Relaxed structures from a DFT study of these cases:
- a 2-atom Sn cluster on hydroxylated α-Al2O3(0001), with 15.3 bridging OH per nm²
- a single Sn adatom on hydroxylated α-Al2O3(0001), with 15.3 bridging OH per nm²
- a 3-atom Sn cluster on hydroxylated α-Al2O3(0001), with 15.3 bridging OH per nm²
- a 4-atom Sn cluster on hydroxylated α-Al2O3(0001), with 15.3 bridging OH per nm²
- a 5-atom Sn cluster on hydroxylated α-Al2O3(0001), with 15.3 bridging OH per nm²
- a 6-atom Sn cluster on hydroxylated α-Al2O3(0001), with 15.3 bridging OH per nm²

They can include metastable forms and reference structures, such as a clean host or a free molecule. Learned potentials proposed many of the starting structures, and made any amorphous part.

A slab (Al49H21O84Sn, net moment 2 μB), relaxed in r2SCAN+rVV10 with the first 35 atoms held:
155
Lattice="12.5758 0 0 -6.2879 10.891 0 0 0 26" pbc="T T F"
Al 0.001 0 2
Al 8.085 1.556 2
Al 3.594 3.112 2
Al -0.897 4.668 2
Al 7.187 6.224 2
Al 2.696 7.78 2
Al -1.796 9.336 2
O 11.002 0.59 2.137
O 1.299 1.069 2.137
O 3.871 1.453 2.137
O 6.511 2.146 2.137
O 9.383 2.625 2.137
O -0.621 3.009 2.137
O 2.019 3.702 2.137
O 4.892 4.181 2.137
O 7.464 4.565 2.137
O -2.472 5.258 2.137
O 0.401 5.737 2.137
O 2.972 6.121 2.137
O 5.612 6.814 2.137
O -4.091 7.293 2.137
O -1.519 7.677 2.137
O 1.121 8.369 2.137
O 3.994 8.848 2.137
O 6.565 9.233 2.137
O -3.37 9.925 2.137
O -0.498 10.404 2.137
O 2.074 10.788 2.137
Al 5.39 1.038 3.002
Al 0.899 2.594 3.002
Al 8.984 4.149 3.002
Al 4.492 5.705 3.002
Al 0.001 7.261 3.002
Al -4.49 8.817 3.002
Al 3.594 10.373 3.002
Al 2.694 0.52 3.279
Al 10.78 2.075 3.279
Al 6.289 3.632 3.28
Al 1.798 5.187 3.279
Al -2.694 6.741 3.28
Al 5.39 8.298 3.28
Al 0.901 9.854 3.278
O 4.275 0.065 4.281
O 6.787 0.558 4.278
O 9.597 0.932 4.277
O -0.217 1.622 4.278
O 2.298 2.115 4.278
O 5.104 2.486 4.28
O 7.869 3.177 4.279
O 10.381 3.671 4.277
O 0.614 4.044 4.277
O 3.378 4.733 4.279
O 5.89 5.226 4.279
O 8.699 5.601 4.278
O -1.114 6.29 4.279
O 1.399 6.783 4.277
O 4.209 7.155 4.278
O 6.972 7.845 4.281
O -3.093 8.342 4.281
O -0.282 8.713 4.278
O 2.48 9.4 4.28
O 4.992 9.894 4.277
O -4.772 10.268 4.282
Al -1.792 9.335 5.141
Al 6.286 10.89 5.149
Al 8.086 1.555 5.152
Al 3.592 3.113 5.152
Al -0.899 4.667 5.152
Al 7.188 6.223 5.154
Al 2.699 7.777 5.153
Al 5.39 1.04 5.607
Al 0.893 2.599 5.607
Al 8.98 4.149 5.612
Al 4.491 5.704 5.612
Al 0.003 7.258 5.609
Al -4.493 8.819 5.615
Al 3.59 10.372 5.612
O 8.358 0.12 6.462
O 11.184 0.476 6.466
O 1.104 0.965 6.455
O 3.867 1.662 6.472
O 6.696 2.034 6.462
O 9.197 2.518 6.463
O -0.624 3.233 6.461
O 2.206 3.59 6.46
O 4.706 4.069 6.465
O 7.463 4.789 6.464
O -2.289 5.145 6.466
O 0.215 5.63 6.464
O 2.972 6.343 6.463
O 5.798 6.701 6.468
O 8.301 7.189 6.468
O -1.525 7.896 6.454
O 1.307 8.257 6.464
O 3.81 8.742 6.465
O 6.565 9.457 6.464
O -3.18 9.825 6.484
O -0.688 10.299 6.472
Al 2.666 0.531 7.373
Al 10.78 2.072 7.39
Al 6.293 3.628 7.393
Al 1.799 5.184 7.39
Al -2.697 6.734 7.395
Al 5.393 8.295 7.393
Al 0.911 9.85 7.396
Al 12.55 0.017 7.721
Al 8.066 1.575 7.722
Al 3.577 3.134 7.725
Al -0.92 4.686 7.722
Al 7.163 6.241 7.728
Al 2.677 7.798 7.723
Al -1.798 9.323 7.695
H 4.899 0.626 8.549
O 6.921 0.448 8.588
O 9.604 1.096 8.565
O -0.423 1.542 8.621
O 2.438 2 8.574
H 0.325 2.162 8.637
O 5.117 2.643 8.555
O 7.663 3.094 8.626
O -2.048 3.555 8.605
O 0.621 4.212 8.569
O 3.169 4.65 8.627
O 6.034 5.107 8.604
O 8.706 5.774 8.573
O -1.324 6.208 8.622
O 1.548 6.666 8.606
O 4.216 7.323 8.569
O 6.764 7.764 8.628
O -2.939 8.24 8.603
O -0.268 8.871 8.556
O 2.273 9.319 8.625
O 5.147 9.777 8.613
O -4.757 10.452 8.566
H 8.416 3.707 8.657
H 3.923 5.263 8.659
H -0.571 6.823 8.652
H 7.519 8.375 8.66
H 3.021 9.939 8.66
O -2.14 10.89 8.658
H -1.67 3.278 9.443
H 6.392 4.825 9.448
H 1.929 6.392 9.444
H 5.533 9.499 9.447
H 7.211 0.203 9.47
H 9.766 1.336 9.477
H 2.647 1.822 9.5
H 5.279 2.804 9.485
H 0.781 4.473 9.475
H 8.872 6.02 9.482
H 4.38 7.576 9.477
H -2.597 7.988 9.466
H -0.106 9.053 9.484
H -4.647 10.694 9.493
Sn -2.238 10.786 10.937

A slab (Al49H21O84Sn, net moment 2 μB), relaxed in PBEsol with the first 35 atoms held:
155
Lattice="12.5758 0 0 -6.2879 10.891 0 0 0 26" pbc="T T F"
Al 0.001 0 2
Al 8.085 1.556 2
Al 3.594 3.112 2
Al -0.897 4.668 2
Al 7.187 6.224 2
Al 2.696 7.78 2
Al -1.796 9.336 2
O 11.002 0.59 2.137
O 1.299 1.069 2.137
O 3.871 1.453 2.137
O 6.511 2.146 2.137
O 9.383 2.625 2.137
O -0.621 3.009 2.137
O 2.019 3.702 2.137
O 4.892 4.181 2.137
O 7.464 4.565 2.137
O -2.472 5.258 2.137
O 0.401 5.737 2.137
O 2.972 6.121 2.137
O 5.612 6.814 2.137
O -4.091 7.293 2.137
O -1.519 7.677 2.137
O 1.121 8.369 2.137
O 3.994 8.848 2.137
O 6.565 9.233 2.137
O -3.37 9.925 2.137
O -0.498 10.404 2.137
O 2.074 10.788 2.137
Al 5.39 1.038 3.002
Al 0.899 2.594 3.002
Al 8.984 4.149 3.002
Al 4.492 5.705 3.002
Al 0.001 7.261 3.002
Al -4.49 8.817 3.002
Al 3.594 10.373 3.002
Al 2.694 0.52 3.291
Al 10.78 2.075 3.292
Al 6.289 3.632 3.293
Al 1.798 5.187 3.292
Al -2.694 6.741 3.292
Al 5.39 8.298 3.293
Al 0.901 9.854 3.291
O 4.274 0.067 4.29
O 6.786 0.556 4.288
O 9.6 0.932 4.287
O -0.218 1.623 4.288
O 2.297 2.112 4.288
O 5.106 2.486 4.29
O 7.867 3.179 4.289
O 10.38 3.669 4.287
O 0.616 4.045 4.287
O 3.377 4.735 4.289
O 5.889 5.224 4.289
O 8.702 5.601 4.288
O -1.115 6.292 4.289
O 1.398 6.781 4.287
O 4.211 7.155 4.288
O 6.97 7.847 4.291
O -3.094 8.34 4.291
O -0.279 8.713 4.288
O 2.478 9.402 4.29
O 4.991 9.892 4.287
O -4.77 10.268 4.291
Al 8.087 1.554 5.165
Al 3.592 3.112 5.165
Al -0.899 4.667 5.165
Al 7.188 6.222 5.168
Al 2.699 7.777 5.166
Al -1.792 9.335 5.153
Al 6.286 10.889 5.163
Al 5.389 1.039 5.62
Al 0.892 2.599 5.62
Al 8.979 4.149 5.624
Al 4.49 5.704 5.625
Al 0.002 7.258 5.622
Al -4.493 8.818 5.628
Al 3.589 10.371 5.625
O 8.358 0.121 6.481
O 11.184 0.475 6.486
O 1.103 0.964 6.474
O 3.866 1.663 6.489
O 6.696 2.034 6.482
O 9.197 2.518 6.482
O -0.625 3.234 6.479
O 2.206 3.59 6.48
O 4.706 4.068 6.484
O 7.462 4.79 6.482
O -2.29 5.145 6.486
O 0.215 5.63 6.482
O 2.971 6.344 6.481
O 5.798 6.7 6.488
O 8.3 7.189 6.487
O -1.526 7.896 6.471
O 1.306 8.256 6.485
O 3.809 8.741 6.484
O 6.565 9.458 6.483
O -3.18 9.825 6.503
O -0.686 10.297 6.489
Al 2.665 0.532 7.395
Al 10.779 2.072 7.41
Al 6.292 3.627 7.414
Al 1.799 5.184 7.41
Al -2.697 6.734 7.416
Al 5.392 8.296 7.413
Al 0.911 9.85 7.418
Al 8.064 1.576 7.749
Al -1.799 9.323 7.72
Al 12.548 0.018 7.752
Al 3.574 3.134 7.754
Al -0.922 4.687 7.75
Al 7.16 6.241 7.756
Al 2.675 7.799 7.752
O 6.913 0.446 8.621
H 4.92 0.65 8.582
O 9.606 1.08 8.594
O 2.43 1.996 8.61
O 5.12 2.624 8.581
O 10.523 3.55 8.642
O 0.622 4.197 8.597
O 6.028 5.101 8.64
O 8.707 5.758 8.602
O 1.545 6.66 8.643
O 4.219 7.307 8.598
O -2.945 8.237 8.637
O -0.266 8.855 8.587
O -4.753 10.437 8.596
O 4.158 0.008 8.684
O -0.419 1.552 8.653
H 0.344 2.179 8.657
O 7.667 3.102 8.659
H 8.433 3.724 8.677
O 3.174 4.658 8.66
H 3.941 5.28 8.678
O -1.32 6.218 8.654
H -0.556 6.842 8.673
O 6.768 7.772 8.661
H 7.537 8.392 8.676
O 2.278 9.329 8.657
O 5.143 9.771 8.651
H 3.037 9.96 8.68
H 7.251 0.165 9.489
H 9.771 1.359 9.505
H 2.689 1.785 9.531
H 5.282 2.809 9.519
H -1.617 3.234 9.451
H 0.783 4.496 9.503
H 6.441 4.781 9.459
H 8.876 6.043 9.511
H 1.983 6.347 9.453
H 4.384 7.6 9.505
H -2.551 7.96 9.484
H -0.121 9.085 9.52
H 5.586 9.455 9.456
H -4.627 10.7 9.528
Sn -2.251 10.773 10.952

A slab (Al49H21O84Sn, net moment 2 μB), relaxed in rev-vdW-DF2 with the first 35 atoms held:
155
Lattice="12.5758 0 0 -6.2879 10.891 0 0 0 26" pbc="T T F"
Al 0.001 0 2
Al 8.085 1.556 2
Al 3.594 3.112 2
Al -0.897 4.668 2
Al 7.187 6.224 2
Al 2.696 7.78 2
Al -1.796 9.336 2
O 11.002 0.59 2.137
O 1.299 1.069 2.137
O 3.871 1.453 2.137
O 6.511 2.146 2.137
O 9.383 2.625 2.137
O -0.621 3.009 2.137
O 2.019 3.702 2.137
O 4.892 4.181 2.137
O 7.464 4.565 2.137
O -2.472 5.258 2.137
O 0.401 5.737 2.137
O 2.972 6.121 2.137
O 5.612 6.814 2.137
O -4.091 7.293 2.137
O -1.519 7.677 2.137
O 1.121 8.369 2.137
O 3.994 8.848 2.137
O 6.565 9.233 2.137
O -3.37 9.925 2.137
O -0.498 10.404 2.137
O 2.074 10.788 2.137
Al 5.39 1.038 3.002
Al 0.899 2.594 3.002
Al 8.984 4.149 3.002
Al 4.492 5.705 3.002
Al 0.001 7.261 3.002
Al -4.49 8.817 3.002
Al 3.594 10.373 3.002
Al 2.694 0.52 3.299
Al 10.779 2.075 3.299
Al 6.289 3.632 3.3
Al 1.798 5.187 3.299
Al -2.694 6.741 3.3
Al 5.39 8.298 3.301
Al 0.901 9.854 3.299
O 4.273 0.066 4.3
O 6.787 0.556 4.298
O 9.598 0.933 4.297
O -0.219 1.622 4.297
O 2.298 2.113 4.297
O 5.105 2.488 4.3
O 7.866 3.178 4.299
O 10.382 3.669 4.296
O 0.615 4.046 4.296
O 3.376 4.733 4.298
O 5.891 5.224 4.298
O 8.7 5.603 4.298
O -1.116 6.29 4.299
O 1.4 6.781 4.296
O 4.21 7.157 4.298
O 6.97 7.846 4.3
O -3.093 8.339 4.3
O -0.28 8.714 4.297
O 2.478 9.4 4.299
O 4.993 9.892 4.296
O -4.771 10.269 4.301
Al 8.086 1.555 5.18
Al 3.592 3.112 5.181
Al -0.899 4.667 5.18
Al 7.188 6.223 5.183
Al 2.698 7.777 5.181
Al -1.792 9.335 5.168
Al 6.286 10.889 5.177
Al 5.389 1.039 5.636
Al 0.892 2.599 5.636
Al 8.98 4.149 5.64
Al 4.49 5.704 5.641
Al 0.002 7.258 5.638
Al -4.493 8.818 5.643
Al 3.589 10.371 5.64
O 8.358 0.119 6.502
O 11.183 0.476 6.506
O 1.105 0.965 6.495
O 3.866 1.661 6.513
O 6.695 2.035 6.502
O 9.199 2.518 6.503
O -0.624 3.232 6.502
O 2.205 3.59 6.501
O 4.707 4.069 6.505
O 7.462 4.788 6.505
O -2.29 5.146 6.506
O 0.216 5.63 6.504
O 2.971 6.341 6.503
O 5.796 6.7 6.509
O 8.302 7.189 6.508
O -1.526 7.895 6.493
O 1.306 8.256 6.505
O 3.811 8.742 6.505
O 6.564 9.456 6.504
O -3.182 9.825 6.524
O -0.685 10.299 6.512
Al 2.666 0.53 7.421
Al 10.78 2.072 7.437
Al 6.294 3.628 7.441
Al 1.799 5.183 7.438
Al -2.696 6.734 7.443
Al 5.393 8.295 7.441
Al 0.912 9.849 7.443
Al -1.799 9.323 7.747
Al 12.549 0.017 7.775
Al 8.065 1.576 7.775
Al 3.576 3.134 7.779
Al -0.921 4.686 7.776
Al 7.162 6.241 7.782
Al 2.676 7.798 7.777
O 6.909 0.45 8.646
H 4.915 0.641 8.621
O 9.606 1.082 8.624
O 2.424 2.002 8.633
O 5.12 2.628 8.612
O 0.622 4.198 8.628
O 8.708 5.761 8.633
O 4.219 7.308 8.628
O -0.265 8.857 8.613
O -4.755 10.438 8.626
O 4.154 0.004 8.719
O -0.418 1.548 8.683
H 0.34 2.175 8.698
O 7.668 3.1 8.688
O 10.516 3.555 8.666
H 8.431 3.72 8.719
O 3.174 4.656 8.69
O 6.022 5.108 8.664
H 3.938 5.276 8.721
O -1.319 6.214 8.684
O 1.537 6.666 8.667
H -0.557 6.836 8.714
O 6.77 7.771 8.69
O -2.951 8.242 8.663
H 7.535 8.389 8.719
O 2.278 9.325 8.688
O 5.136 9.777 8.675
H 3.035 9.952 8.722
H 7.21 0.197 9.535
H 9.769 1.331 9.544
H -1.669 3.27 9.508
H 0.783 4.468 9.543
H 6.392 4.817 9.513
H 1.929 6.384 9.509
H 4.383 7.571 9.544
H -2.598 7.985 9.532
H 5.534 9.492 9.513
H 2.646 1.816 9.565
H 5.28 2.799 9.552
H 8.875 6.017 9.55
H -0.107 9.053 9.551
H -4.643 10.687 9.562
Sn -2.241 10.784 11.02

A slab (Al49H21O84Sn2), relaxed in r2SCAN+rVV10 with the first 35 atoms held:
156
Lattice="12.5758 0 0 -6.2879 10.891 0 0 0 26" pbc="T T F"
Al 0.001 0 2
Al 8.085 1.556 2
Al 3.594 3.112 2
Al -0.897 4.668 2
Al 7.187 6.224 2
Al 2.696 7.78 2
Al -1.796 9.336 2
O 11.002 0.59 2.137
O 1.299 1.069 2.137
O 3.871 1.453 2.137
O 6.511 2.146 2.137
O 9.383 2.625 2.137
O -0.621 3.009 2.137
O 2.019 3.702 2.137
O 4.892 4.181 2.137
O 7.464 4.565 2.137
O -2.472 5.258 2.137
O 0.401 5.737 2.137
O 2.972 6.121 2.137
O 5.612 6.814 2.137
O -4.091 7.293 2.137
O -1.519 7.677 2.137
O 1.121 8.369 2.137
O 3.994 8.848 2.137
O 6.565 9.233 2.137
O -3.37 9.925 2.137
O -0.498 10.404 2.137
O 2.074 10.788 2.137
Al 5.39 1.038 3.002
Al 0.899 2.594 3.002
Al 8.984 4.149 3.002
Al 4.492 5.705 3.002
Al 0.001 7.261 3.002
Al -4.49 8.817 3.002
Al 3.594 10.373 3.002
Al 2.696 0.519 3.279
Al 10.78 2.076 3.281
Al 6.289 3.629 3.279
Al 1.796 5.185 3.28
Al -2.693 6.742 3.28
Al 5.391 8.3 3.277
Al 0.898 9.855 3.279
O 4.277 0.064 4.278
O 6.789 0.56 4.278
O 9.594 0.933 4.279
O -0.215 1.623 4.277
O 2.296 2.116 4.277
O 5.104 2.49 4.279
O 7.866 3.18 4.283
O 10.379 3.671 4.279
O 0.615 4.045 4.279
O 3.378 4.733 4.282
O 5.888 5.228 4.282
O 8.697 5.599 4.278
O -1.112 6.288 4.281
O 1.403 6.781 4.282
O 4.207 7.154 4.279
O 6.969 7.845 4.279
O -3.09 8.338 4.275
O -0.278 8.709 4.279
O 2.482 9.401 4.28
O 4.99 9.894 4.278
O -4.773 10.268 4.274
Al 0.003 0.004 5.15
Al 7.189 6.225 5.145
Al 2.698 7.781 5.139
Al 8.083 1.557 5.158
Al 3.59 3.108 5.153
Al -0.898 4.665 5.157
Al -1.791 9.331 5.15
Al 5.387 1.037 5.609
Al 0.892 2.594 5.615
Al 8.977 4.149 5.615
Al 4.49 5.697 5.605
Al 0.004 7.256 5.617
Al -4.486 8.82 5.604
Al 3.594 10.38 5.608
O 6.571 9.47 6.444
O 8.36 0.109 6.47
O 11.188 0.488 6.454
O 1.115 0.963 6.462
O 3.865 1.667 6.46
O 6.692 2.035 6.464
O 9.188 2.518 6.469
O -0.629 3.234 6.463
O 2.2 3.584 6.473
O 4.696 4.072 6.473
O 7.449 4.797 6.47
O -2.293 5.147 6.467
O 0.216 5.628 6.47
O 2.978 6.323 6.478
O 5.782 6.715 6.474
O 8.305 7.186 6.453
O -1.514 7.897 6.462
O 1.322 8.262 6.471
O 3.811 8.734 6.471
O -3.18 9.805 6.462
O -0.683 10.294 6.456
Al 2.696 0.494 7.394
Al 10.775 2.076 7.4
Al 6.277 3.632 7.389
Al 1.786 5.165 7.419
Al -2.687 6.741 7.396
Al 5.425 8.348 7.374
Al 0.888 9.86 7.379
Al -0.015 0.04 7.725
Al 8.056 1.587 7.739
Al 3.558 3.087 7.721
Al -0.93 4.684 7.731
Al 7.188 6.262 7.705
Al 2.699 7.75 7.689
Al -1.805 9.344 7.723
H 4.684 6.476 8.543
O 5.111 9.801 8.542
H 3.127 9.932 8.536
O 6.94 0.435 8.588
H 4.829 0.584 8.643
O 9.599 1.103 8.558
O -0.429 1.548 8.626
O 2.432 1.958 8.596
O 5.112 2.671 8.565
O 7.631 3.122 8.621
O 10.507 3.559 8.598
O 0.599 4.209 8.579
O 5.966 5.186 8.588
O 8.696 5.77 8.573
O -1.325 6.208 8.626
O 1.565 6.668 8.587
O 4.252 7.347 8.649
O 6.773 7.782 8.585
O -2.935 8.221 8.604
O -0.25 8.887 8.567
O 2.373 9.308 8.633
O -4.774 10.413 8.557
O -2.213 10.862 8.619
H 0.315 2.172 8.665
H 8.386 3.732 8.668
O 3.098 4.55 8.674
H -0.573 6.823 8.66
H 7.506 8.415 8.663
H 3.87 5.037 8.962
H 7.174 0.227 9.505
H 9.772 1.216 9.494
H 2.776 1.707 9.455
H 5.312 2.819 9.489
H -1.736 3.288 9.457
H 0.788 4.444 9.488
H 6.246 4.99 9.489
H 8.847 6.023 9.484
H 1.8 6.546 9.519
H -2.575 7.955 9.454
H -0.13 9.135 9.493
H 5.245 9.586 9.474
H -4.616 10.621 9.478
Sn 4.303 7.392 11.012
Sn 2.243 9.233 10.959

A slab (Al49H21O84Sn2), relaxed in r2SCAN+rVV10 with the first 35 atoms held:
156
Lattice="12.5758 0 0 -6.2879 10.891 0 0 0 26" pbc="T T F"
Al 0.001 0 2
Al 8.085 1.556 2
Al 3.594 3.112 2
Al -0.897 4.668 2
Al 7.187 6.224 2
Al 2.696 7.78 2
Al -1.796 9.336 2
O 11.002 0.59 2.137
O 1.299 1.069 2.137
O 3.871 1.453 2.137
O 6.511 2.146 2.137
O 9.383 2.625 2.137
O -0.621 3.009 2.137
O 2.019 3.702 2.137
O 4.892 4.181 2.137
O 7.464 4.565 2.137
O -2.472 5.258 2.137
O 0.401 5.737 2.137
O 2.972 6.121 2.137
O 5.612 6.814 2.137
O -4.091 7.293 2.137
O -1.519 7.677 2.137
O 1.121 8.369 2.137
O 3.994 8.848 2.137
O 6.565 9.233 2.137
O -3.37 9.925 2.137
O -0.498 10.404 2.137
O 2.074 10.788 2.137
Al 5.39 1.038 3.002
Al 0.899 2.594 3.002
Al 8.984 4.149 3.002
Al 4.492 5.705 3.002
Al 0.001 7.261 3.002
Al -4.49 8.817 3.002
Al 3.594 10.373 3.002
Al 2.695 0.52 3.28
Al 10.779 2.072 3.28
Al 6.288 3.629 3.28
Al 1.8 5.186 3.278
Al -2.695 6.745 3.277
Al 5.39 8.299 3.28
Al 0.9 9.854 3.279
O 4.277 0.067 4.277
O 6.788 0.559 4.278
O 9.596 0.934 4.279
O -0.219 1.625 4.283
O 2.295 2.116 4.278
O 5.107 2.487 4.279
O 7.869 3.177 4.283
O 10.379 3.675 4.285
O 0.613 4.044 4.277
O 3.379 4.731 4.28
O 5.894 5.223 4.278
O 8.699 5.598 4.283
O -1.116 6.289 4.278
O 1.399 6.78 4.276
O 4.211 7.153 4.277
O 6.972 7.846 4.278
O -3.092 8.338 4.278
O -0.283 8.711 4.276
O 2.482 9.399 4.279
O 4.992 9.896 4.277
O -4.777 10.269 4.277
Al -0.894 4.671 5.136
Al 7.183 6.224 5.146
Al -0.001 0 5.156
Al 8.084 1.552 5.154
Al 3.595 3.108 5.156
Al 2.702 7.775 5.153
Al -1.795 9.34 5.151
Al 5.385 1.037 5.615
Al 0.896 2.593 5.613
Al 8.978 4.146 5.609
Al 4.491 5.698 5.615
Al 0.01 7.266 5.599
Al -4.497 8.827 5.61
Al 3.592 10.366 5.613
O 8.358 0.111 6.462
O 11.18 0.478 6.468
O 1.104 0.966 6.466
O 3.864 1.676 6.462
O 6.693 2.028 6.473
O 9.187 2.519 6.475
O -0.641 3.237 6.462
O 2.199 3.591 6.464
O 4.709 4.07 6.469
O 7.474 4.774 6.487
O -2.297 5.171 6.488
O 0.212 5.63 6.458
O 2.973 6.339 6.461
O 5.806 6.695 6.457
O 8.297 7.181 6.458
O -1.512 7.901 6.452
O 1.314 8.254 6.454
O 3.816 8.736 6.464
O 6.562 9.459 6.462
O -3.184 9.82 6.456
O -0.683 10.293 6.463
Al 2.69 0.52 7.396
Al 10.764 2.069 7.392
Al 6.284 3.615 7.418
Al 1.809 5.181 7.404
Al -2.694 6.804 7.353
Al 5.403 8.292 7.393
Al 0.902 9.827 7.395
Al 12.547 0.03 7.733
Al 8.045 1.528 7.723
Al 3.567 3.13 7.728
Al -0.89 4.677 7.685
Al 7.17 6.226 7.71
Al 2.69 7.788 7.724
Al -1.813 9.375 7.731
H 9.159 4.925 8.538
H -0.494 6.867 8.521
O -2.96 8.234 8.548
O -0.279 8.851 8.546
O 6.918 0.398 8.594
O 9.601 1.118 8.569
O -0.454 1.565 8.616
O 2.429 2.005 8.598
O 5.097 2.65 8.574
O 10.457 3.64 8.585
O 0.614 4.207 8.564
O 3.165 4.651 8.623
O 6.064 5.102 8.603
O 8.757 5.81 8.64
O -1.245 6.241 8.624
O 1.529 6.673 8.566
O 4.232 7.312 8.559
O 6.791 7.749 8.605
H 7.536 8.373 8.634
O 2.278 9.302 8.623
O 5.146 9.773 8.61
O -4.776 10.444 8.567
O -2.228 10.883 8.627
H 4.806 0.614 8.666
H 0.296 2.182 8.667
O 7.598 2.995 8.678
H 3.905 5.278 8.662
H 3.032 9.912 8.658
H 8.394 3.464 8.932
H 7.244 0.139 9.457
H 9.802 1.279 9.491
H 2.775 1.746 9.454
H 5.281 2.883 9.485
H -1.868 3.484 9.506
H 0.752 4.421 9.492
H 6.342 4.94 9.514
H 1.708 6.472 9.489
H 4.401 7.508 9.481
H -2.793 8.014 9.48
H -0.118 8.977 9.483
H 5.512 9.501 9.456
H -4.59 10.645 9.484
Sn 8.645 5.905 11
Sn -1.183 6.171 10.972

A slab (Al49H21O84Sn2), relaxed in PBEsol with the first 35 atoms held:
156
Lattice="12.5758 0 0 -6.2879 10.891 0 0 0 26" pbc="T T F"
Al 0.001 0 2
Al 8.085 1.556 2
Al 3.594 3.112 2
Al -0.897 4.668 2
Al 7.187 6.224 2
Al 2.696 7.78 2
Al -1.796 9.336 2
O 11.002 0.59 2.137
O 1.299 1.069 2.137
O 3.871 1.453 2.137
O 6.511 2.146 2.137
O 9.383 2.625 2.137
O -0.621 3.009 2.137
O 2.019 3.702 2.137
O 4.892 4.181 2.137
O 7.464 4.565 2.137
O -2.472 5.258 2.137
O 0.401 5.737 2.137
O 2.972 6.121 2.137
O 5.612 6.814 2.137
O -4.091 7.293 2.137
O -1.519 7.677 2.137
O 1.121 8.369 2.137
O 3.994 8.848 2.137
O 6.565 9.233 2.137
O -3.37 9.925 2.137
O -0.498 10.404 2.137
O 2.074 10.788 2.137
Al 5.39 1.038 3.002
Al 0.899 2.594 3.002
Al 8.984 4.149 3.002
Al 4.492 5.705 3.002
Al 0.001 7.261 3.002
Al -4.49 8.817 3.002
Al 3.594 10.373 3.002
Al 2.696 0.519 3.292
Al 10.779 2.076 3.295
Al 6.289 3.629 3.293
Al 1.796 5.184 3.294
Al -2.692 6.742 3.293
Al 5.391 8.3 3.291
Al 0.898 9.855 3.292
O 4.276 0.066 4.288
O 6.788 0.558 4.288
O 9.596 0.933 4.29
O -0.217 1.625 4.287
O 2.295 2.113 4.287
O 5.107 2.49 4.289
O 7.864 3.182 4.294
O 10.378 3.669 4.29
O 0.617 4.045 4.29
O 3.376 4.734 4.291
O 5.887 5.225 4.292
O 8.7 5.599 4.287
O -1.113 6.289 4.291
O 1.402 6.779 4.292
O 4.209 7.154 4.288
O 6.967 7.847 4.288
O -3.091 8.336 4.284
O -0.275 8.709 4.289
O 2.479 9.404 4.289
O 4.989 9.892 4.288
O -4.771 10.269 4.284
Al 0.002 0.004 5.164
Al 8.083 1.556 5.174
Al 3.59 3.107 5.165
Al -0.898 4.665 5.171
Al 7.189 6.225 5.156
Al 2.699 7.781 5.15
Al -1.79 9.33 5.164
Al 5.387 1.037 5.622
Al 0.89 2.594 5.629
Al 8.976 4.149 5.629
Al 4.489 5.697 5.619
Al 0.005 7.255 5.63
Al -4.486 8.821 5.617
Al 3.593 10.38 5.622
O 8.359 0.113 6.49
O 11.188 0.488 6.475
O 1.115 0.962 6.483
O 3.864 1.667 6.478
O 6.691 2.036 6.486
O 9.186 2.518 6.49
O -0.629 3.235 6.483
O 2.199 3.582 6.494
O 4.694 4.072 6.493
O 7.447 4.8 6.49
O -2.294 5.147 6.488
O 0.216 5.627 6.492
O 2.974 6.318 6.493
O 5.783 6.717 6.492
O 8.308 7.186 6.469
O -1.513 7.898 6.481
O 1.324 8.261 6.489
O 3.812 8.731 6.486
O 6.571 9.473 6.465
O -3.179 9.802 6.483
O -0.682 10.293 6.476
Al 2.696 0.491 7.413
Al 10.773 2.077 7.421
Al 6.274 3.634 7.41
Al 1.786 5.163 7.446
Al -2.686 6.742 7.415
Al 5.425 8.35 7.398
Al 0.89 9.86 7.401
Al 3.553 3.083 7.748
Al 7.189 6.27 7.728
Al 2.701 7.742 7.712
Al -0.017 0.043 7.756
Al 8.051 1.59 7.771
Al -0.932 4.685 7.76
Al -1.804 9.344 7.754
O 6.928 0.432 8.622
O 9.6 1.089 8.585
O 2.423 1.948 8.632
O 5.115 2.656 8.592
O 10.498 3.557 8.633
O 0.601 4.19 8.61
O 5.938 5.201 8.615
O 8.695 5.754 8.601
H 4.729 6.458 8.582
O 1.555 6.667 8.622
O 6.777 7.792 8.617
O -2.938 8.215 8.642
O -0.243 8.873 8.597
O 2.386 9.314 8.649
O 5.089 9.805 8.569
H 3.161 9.941 8.552
O -4.772 10.391 8.585
H 4.849 0.596 8.658
O -0.427 1.558 8.661
H 0.328 2.195 8.686
O 7.628 3.137 8.654
H 8.396 3.757 8.69
O 3.098 4.547 8.712
O -1.321 6.218 8.659
H -0.554 6.841 8.672
O 4.259 7.334 8.678
H 7.514 8.445 8.682
O -2.209 10.87 8.652
H 3.894 5.044 8.962
H 7.189 0.192 9.541
H 9.772 1.216 9.53
H 2.824 1.661 9.468
H 5.322 2.829 9.52
H -1.696 3.252 9.472
H 0.801 4.461 9.517
H 6.235 4.999 9.52
H 8.849 6.047 9.511
H -2.52 7.911 9.465
H -0.098 9.133 9.53
H 5.207 9.568 9.513
H -4.609 10.631 9.507
H 1.822 6.571 9.564
Sn 2.206 9.232 10.948
Sn 4.276 7.398 11.024
